Relaxed structures: Fm-3m Ag(111) on I41/a SrMoO4(112)

15 cells of Ag(111) on 2 of SrMoO4(112), with [13-4] along [1-31]; the film is strained by +1.7% and −2.1% in the plane and +0.4% along its normal. The learned potential PET-MAD placed the film on the substrate, for up to three pairs of terminations. DFT then relaxed up to 6 Å on each side of the interface, with the rest of the substrate held and the rest of the film rigid, and the same atoms of each slab alone.

The interface (Ag75Mo24O96Sr24), relaxed in r2SCAN+rVV10:
219
Lattice="7.0636 7.625 0 -7.0636 7.625 0 0 0 44.8" pbc="T T F"
O 0.522 5.955 7.157
O 0.522 13.58 7.157
O -2.704 6.235 7.993
O 4.359 6.235 7.993
O -4.855 8.098 8.22
O 2.208 8.098 8.22
O -2.228 9.138 8.461
O 4.836 9.138 8.461
Mo 0.318 5.645 8.812
Mo -3.251 7.691 8.799
Mo 3.812 7.691 8.799
Mo 0.318 13.27 8.812
Sr -3.115 3.903 8.909
O -0.671 4.139 8.936
Sr -3.115 11.528 8.909
O -0.671 11.764 8.936
Sr 0.229 1.754 8.954
Sr 0.229 9.379 8.954
O 1.914 5.221 9.508
O 1.914 12.846 9.508
O -0.356 7.095 9.647
O -0.356 14.72 9.647
O -4.662 9.977 10.301
O 2.401 9.977 10.301
O -3.272 7.341 10.558
O 3.792 7.342 10.558
O -0.574 2.347 11.226
O -0.574 9.972 11.226
O -2.746 4.214 11.362
O -2.746 11.839 11.362
O -0.134 5.218 11.82
O -0.134 12.843 11.82
Sr -4.697 5.748 12.013
Sr 2.366 5.748 12.013
Sr -1.184 7.59 12.037
Sr 5.88 7.59 12.037
Mo -4.692 9.552 12.026
Mo 2.371 9.552 12.026
Mo -1.164 3.8 12.056
Mo -1.164 11.425 12.056
O -5.719 8.116 12.222
O 1.344 8.116 12.222
O -3.098 9.195 12.721
O 3.966 9.195 12.721
O 1.734 3.344 12.88
O 1.734 10.969 12.88
O -2.592 6.08 13.518
O 4.471 6.08 13.518
O -1.217 3.452 13.787
O -1.217 11.077 13.787
O -5.543 6.187 14.424
O 1.52 6.187 14.424
O -0.711 7.986 14.576
O 6.353 7.986 14.576
O -5.154 9.063 15.032
O 1.91 9.063 15.032
Sr 0.89 3.812 15.257
Mo -2.642 5.719 15.257
Mo 4.422 5.719 15.257
Mo -6.173 7.625 15.257
Mo 0.89 7.625 15.257
Sr -2.642 9.531 15.257
Sr 4.422 9.531 15.257
Sr 0.89 11.437 15.257
O -3.661 4.281 15.482
O 3.402 4.281 15.482
O -1.041 5.358 15.938
O -1.041 12.983 15.938
O -3.272 7.156 16.09
O 3.792 7.156 16.09
O -0.535 2.267 16.727
O -0.535 9.892 16.727
O -6.222 7.264 16.997
O 0.841 7.264 16.997
O -3.485 10 17.634
O 3.578 10 17.634
O 1.347 4.173 17.785
O 1.347 11.798 17.785
O -3.096 5.25 18.242
O 3.968 5.25 18.242
Mo -0.584 1.906 18.467
Mo 2.948 3.812 18.467
Sr -0.584 5.719 18.467
Sr -4.116 7.625 18.467
Sr 2.948 7.625 18.467
Mo -0.584 9.531 18.467
Mo 2.948 11.438 18.467
Sr -0.584 13.344 18.467
O -1.604 8.094 18.692
O 5.46 8.094 18.692
O 1.017 1.545 19.148
O 1.017 9.17 19.148
O -1.214 3.344 19.299
O -1.214 10.969 19.299
O -5.54 6.08 19.937
O 1.523 6.08 19.937
O 2.899 3.452 20.206
O 2.899 11.077 20.206
O -1.426 6.196 20.846
O 5.643 6.199 20.852
O -3.661 7.968 21.002
O 3.406 7.96 20.994
O -1.046 1.427 21.467
O -1.049 9.06 21.456
Sr 1.483 9.542 21.646
Sr 1.479 1.921 21.666
Sr -2.068 3.815 21.662
Mo 1.475 5.742 21.679
Mo -2.061 7.622 21.69
Mo 4.999 7.619 21.699
Sr -2.063 11.444 21.68
Mo 1.472 13.368 21.679
O 0.456 4.307 21.924
O 0.45 11.938 21.93
O -4 5.362 22.363
O 3.07 5.369 22.36
O -6.206 7.187 22.504
O 0.854 7.193 22.489
O -3.489 9.899 23.109
O 3.589 9.857 23.081
O -2.092 7.245 23.426
O 4.97 7.228 23.434
O 0.649 2.393 24.024
O 0.658 10.003 23.971
O -1.585 4.344 24.112
O -1.576 11.928 24.191
O 1.048 5.356 24.608
O 1.039 12.956 24.67
Mo 0.016 3.9 24.752
Mo -3.502 9.488 24.846
Mo 3.577 9.49 24.829
Mo 0.043 11.474 24.78
Sr 0.068 0.1 24.86
Sr -3.582 5.672 24.887
Sr 3.479 5.659 24.896
Sr 0.082 7.736 24.852
O -4.507 8.03 25.126
O 2.575 8.035 25.157
O -1.885 9.165 25.448
O 5.199 9.198 25.431
O 2.934 3.263 25.726
O 2.954 10.914 25.662
O -0.179 3.696 26.467
O -0.076 11.11 26.479
Ag -1.492 5.068 28.235
Ag -5.681 7.538 28.225
Ag -2.872 7.53 28.195
Ag 2.77 7.543 28.172
Ag 5.583 7.529 28.194
Ag -4.289 10.113 28.234
Ag -0.044 2.356 28.34
Ag -4.282 5.029 28.285
Ag 1.383 5.058 28.268
Ag 4.193 5.051 28.277
Ag -0.048 7.532 28.278
Ag -1.492 10.048 28.257
Ag 1.386 10.06 28.283
Ag 4.188 10.094 28.268
Ag -0.05 12.732 28.28
Ag -0.052 0.818 30.607
Ag -1.462 3.391 30.58
Ag 1.37 3.387 30.586
Ag -2.869 5.934 30.606
Ag -0.052 5.91 30.609
Ag 2.774 5.935 30.603
Ag -4.283 8.469 30.565
Ag -1.462 8.466 30.59
Ag 1.368 8.457 30.588
Ag 4.19 8.456 30.57
Ag -2.871 11.006 30.575
Ag -0.053 11.012 30.573
Ag 2.777 11.004 30.593
Ag -1.462 13.549 30.614
Ag 1.369 13.545 30.608
Ag -1.46 1.756 32.922
Ag 1.365 1.756 32.922
Ag -2.873 4.297 32.922
Ag -0.048 4.297 32.922
Ag 2.778 4.297 32.922
Ag -4.286 6.839 32.922
Ag -1.46 6.839 32.922
Ag 1.365 6.839 32.922
Ag 4.19 6.839 32.922
Ag -2.873 9.381 32.922
Ag -0.048 9.381 32.922
Ag 2.778 9.381 32.922
Ag -1.46 11.922 32.922
Ag 1.365 11.922 32.922
Ag -0.048 14.464 32.922
Ag -0.049 2.647 35.27
Ag -4.287 5.189 35.27
Ag -1.461 5.189 35.27
Ag 1.364 5.189 35.27
Ag 4.189 5.189 35.27
Ag -5.699 7.73 35.27
Ag -2.874 7.73 35.27
Ag -0.049 7.73 35.27
Ag 2.777 7.731 35.27
Ag 5.602 7.731 35.27
Ag -4.287 10.272 35.27
Ag -1.461 10.272 35.27
Ag 1.364 10.272 35.27
Ag 4.189 10.272 35.27
Ag -0.049 12.814 35.27
Ag -0.052 0.992 37.64
Ag -1.465 3.534 37.64
Ag 1.361 3.534 37.64
Ag -2.877 6.076 37.64
Ag -0.052 6.076 37.64
Ag 2.773 6.076 37.64
Ag 5.599 6.076 37.64
Ag -4.29 8.617 37.64
Ag -1.465 8.617 37.64
Ag 1.361 8.617 37.64
Ag 4.186 8.617 37.64
Ag -2.877 11.159 37.64
Ag -0.052 11.159 37.64
Ag 2.774 11.159 37.64
Ag 1.361 13.701 37.64

The strained slab of Fm-3m Ag(111) alone (Ag75), relaxed in r2SCAN+rVV10:
75
Lattice="7.0636 7.625 0 -7.0636 7.625 0 0 0 23.04" pbc="T T F"
Ag -0.046 2.463 6.849
Ag -4.284 5.005 6.849
Ag -1.459 5.005 6.849
Ag 1.367 5.006 6.849
Ag 4.192 5.005 6.849
Ag -5.697 7.547 6.849
Ag -2.871 7.547 6.849
Ag -0.046 7.547 6.849
Ag 2.779 7.547 6.849
Ag 5.605 7.547 6.849
Ag -4.284 10.089 6.849
Ag 1.367 10.088 6.849
Ag 4.192 10.089 6.849
Ag -0.046 12.631 6.849
Ag -1.458 10.089 6.85
Ag -0.046 0.821 9.191
Ag -1.459 3.363 9.19
Ag 1.366 3.363 9.19
Ag -2.872 5.904 9.19
Ag -0.046 5.904 9.19
Ag 2.779 5.905 9.191
Ag -4.284 8.446 9.19
Ag -1.459 8.445 9.191
Ag 1.366 8.446 9.191
Ag 4.192 8.447 9.19
Ag -2.872 10.988 9.191
Ag -0.046 10.988 9.19
Ag 2.779 10.988 9.19
Ag -1.459 13.53 9.19
Ag 1.367 13.53 9.19
Ag -1.46 1.727 11.52
Ag 1.366 1.727 11.52
Ag -2.872 4.269 11.52
Ag -0.047 4.269 11.52
Ag 2.778 4.269 11.52
Ag -4.285 6.811 11.52
Ag -1.46 6.811 11.52
Ag 1.366 6.811 11.52
Ag 4.191 6.811 11.52
Ag -2.872 9.352 11.52
Ag -0.047 9.352 11.52
Ag 2.778 9.352 11.52
Ag -1.46 11.894 11.52
Ag 1.366 11.894 11.52
Ag -0.047 14.436 11.52
Ag -0.048 2.619 13.868
Ag -4.286 5.16 13.868
Ag -1.461 5.16 13.868
Ag 1.365 5.16 13.868
Ag 4.19 5.16 13.868
Ag -5.699 7.702 13.868
Ag -2.873 7.702 13.868
Ag -0.048 7.702 13.868
Ag 2.777 7.702 13.868
Ag 5.603 7.702 13.868
Ag -4.286 10.244 13.868
Ag -1.461 10.244 13.868
Ag 1.365 10.244 13.868
Ag 4.19 10.244 13.868
Ag -0.048 12.785 13.868
Ag -0.051 0.964 16.238
Ag -1.464 3.506 16.238
Ag 1.361 3.506 16.238
Ag -2.877 6.047 16.238
Ag -0.051 6.047 16.238
Ag 2.774 6.047 16.238
Ag 5.6 6.047 16.238
Ag -4.289 8.589 16.238
Ag -1.464 8.589 16.238
Ag 1.361 8.589 16.238
Ag 4.187 8.589 16.238
Ag -2.877 11.131 16.238
Ag -0.051 11.131 16.238
Ag 2.774 11.131 16.238
Ag 1.361 13.672 16.238
